Relaxed point defects in Be3ZnTe4 (I-42m)

Each is one defect in a periodic cell, named by the atoms that it adds and removes. Nearby atoms may have rearranged, and its site needn't be the most stable one. Unless it was free, the lattice is the bulk crystal's, which may come from another functional.

One interstitial H atom (Be18HTe24Zn6, charge +1), loosely relaxed in HSE06:
49
Lattice="2.8884 -8.6653 -5.7597 2.8884 8.6653 -5.7597 8.6653 -2.8884 5.7597" pbc="T T T"
Be 5.841 -2.899 -8.646
Te 7.503 1.678 -7.427
Te 7.341 -4.254 -7.262
Te 4.255 -1.554 -7.299
Te 10.072 -1.525 -7.258
Te 4.295 4.257 -7.254
H 6.497 0.583 -6.686
Zn 5.812 -5.782 -5.777
Be 8.709 -2.9 -5.771
Be 2.909 2.902 -5.766
Be 2.919 -8.662 -5.747
Zn 5.425 -0.374 -5.342
Te 7.378 -7.287 -4.297
Te 4.297 -4.221 -4.287
Te 10.077 -4.243 -4.258
Te 4.297 7.313 -4.252
Te 7.377 -1.564 -4.204
Te 13.115 -1.518 -4.248
Te 10.083 1.523 -4.243
Te 4.246 1.573 -4.197
Te 7.34 4.264 -4.24
Be 5.911 -8.704 -2.964
Be 2.88 -5.696 -2.951
Be 8.719 -5.772 -2.885
Be 11.573 -2.857 -2.878
Be 8.714 0.028 -2.855
Be 5.81 -2.906 -2.841
Be 2.892 0.003 -2.842
Be 5.844 2.895 -2.849
Te 10.21 -7.152 -1.51
Te 7.193 -4.419 -1.488
Te 4.443 -1.366 -1.501
Te 10.217 -1.359 -1.495
Te 1.38 1.365 -1.486
Te 7.192 1.365 -1.495
Te 10.226 4.418 -1.496
Zn 8.701 -8.666 0
Be 11.548 -5.781 -0.012
Zn 2.928 -2.888 0.006
Zn 8.708 -2.874 0.026
Be 5.836 -0.012 -0.014
Zn 8.708 2.895 0.002
Be 5.865 -5.731 0.083
Te 10.221 -4.415 1.515
Te 7.182 -1.358 1.508
Te 10.226 1.371 1.506
Be 8.703 -5.767 2.901
Be 5.83 -2.88 2.89
Be 8.704 0.003 2.884

One interstitial H atom (Be18HTe24Zn6, atomic moments summing to 0.7 μB), relaxed in HSE06:
49
Lattice="2.8884 -8.6653 -5.7597 2.8884 8.6653 -5.7597 8.6653 -2.8884 5.7597" pbc="T T T"
Be 5.79 -2.887 -8.602
Be 5.802 2.884 -8.617
Te 4.224 4.232 -7.284
Te 7.303 -4.254 -7.223
Te 4.275 -1.506 -7.228
Te 7.28 1.578 -7.224
Te 10.044 -1.505 -7.018
Zn 5.804 0.049 -5.751
Be 8.641 2.91 -5.753
Zn 5.726 5.748 -5.818
Zn 5.774 -5.775 -5.722
Be 2.915 -2.864 -5.729
Be 8.633 -2.921 -5.678
Be 2.888 2.897 -5.747
Be 2.914 8.644 -5.746
Te 7.378 -7.262 -4.259
Te 7.246 4.267 -4.262
Te 10.048 -4.262 -4.207
Te 4.26 -4.236 -4.221
Te 7.29 -1.506 -4.215
Te 13.118 -1.536 -4.221
Te 4.243 1.544 -4.225
Te 10.03 1.566 -4.24
Te 4.254 7.262 -4.235
Be 6.373 -9.285 -3.362
Be 2.906 0.011 -2.853
Be 8.689 0.022 -2.877
Be 5.773 2.916 -2.869
Be 8.687 -5.763 -2.825
Be 5.777 -2.867 -2.843
Be 11.573 -2.879 -2.85
Te 10.218 -7.126 -1.463
Te 7.14 -4.398 -1.47
Te 10.19 -1.358 -1.485
Te 4.429 -1.337 -1.468
Te 1.38 1.366 -1.466
Te 7.19 1.42 -1.526
Te 10.252 4.4 -1.462
Zn 8.671 -2.89 0.022
Be 5.863 0.085 -0.04
Zn 8.715 2.927 0.005
Zn 8.741 -8.606 0.091
Te 10.205 -4.402 1.532
Te 7.181 -1.3 1.496
Te 10.204 1.365 1.542
H 4.305 -1.462 1.563
Be 5.151 -2.287 2.389
Be 8.661 -5.75 2.895
Be 8.686 0.015 2.919

One interstitial H atom (Be18HTe24Zn6, charge -1), relaxed in HSE06:
49
Lattice="2.8884 -8.6653 -5.7597 2.8884 8.6653 -5.7597 8.6653 -2.8884 5.7597" pbc="T T T"
Be 5.79 -2.887 -8.6
Be 5.797 2.872 -8.556
Te 7.332 1.554 -7.271
Te 4.214 4.219 -7.286
Te 7.304 -4.253 -7.221
Te 4.278 -1.504 -7.222
Te 10.042 -1.51 -7.034
Zn 5.83 0.083 -5.777
Be 8.617 2.901 -5.754
Zn 5.712 5.736 -5.818
Zn 5.767 -5.775 -5.721
Be 2.914 -2.863 -5.715
Be 8.641 -2.915 -5.672
Be 2.889 2.894 -5.723
Be 2.9 8.613 -5.741
Te 7.385 -7.26 -4.276
Te 7.246 4.272 -4.275
Te 10.055 -4.265 -4.214
Te 4.255 -4.244 -4.212
Te 7.289 -1.503 -4.223
Te 13.123 -1.538 -4.221
Te 4.252 1.531 -4.227
Te 10.032 1.571 -4.24
Te 4.255 7.256 -4.244
Be 6.358 -9.272 -3.345
Be 11.576 -2.879 -2.851
Be 8.693 0.023 -2.879
Be 5.776 2.92 -2.873
Be 8.69 -5.764 -2.831
Be 5.777 -2.863 -2.845
Be 2.905 0.011 -2.849
Be 11.539 2.911 -2.803
Te 10.215 -7.13 -1.46
Te 7.14 -4.401 -1.473
Te 10.191 -1.361 -1.48
Te 4.43 -1.339 -1.467
Te 1.371 1.36 -1.464
Te 7.2 1.429 -1.533
Te 10.229 4.446 -1.507
Zn 8.67 -2.895 0.029
Be 5.872 0.094 -0.041
Zn 8.751 2.948 -0.019
Zn 8.727 -8.619 0.098
Te 10.199 -4.406 1.542
Te 7.178 -1.293 1.481
Te 10.194 1.371 1.541
H 4.295 -1.453 1.574
Be 5.146 -2.287 2.392
Be 8.685 0.01 2.92
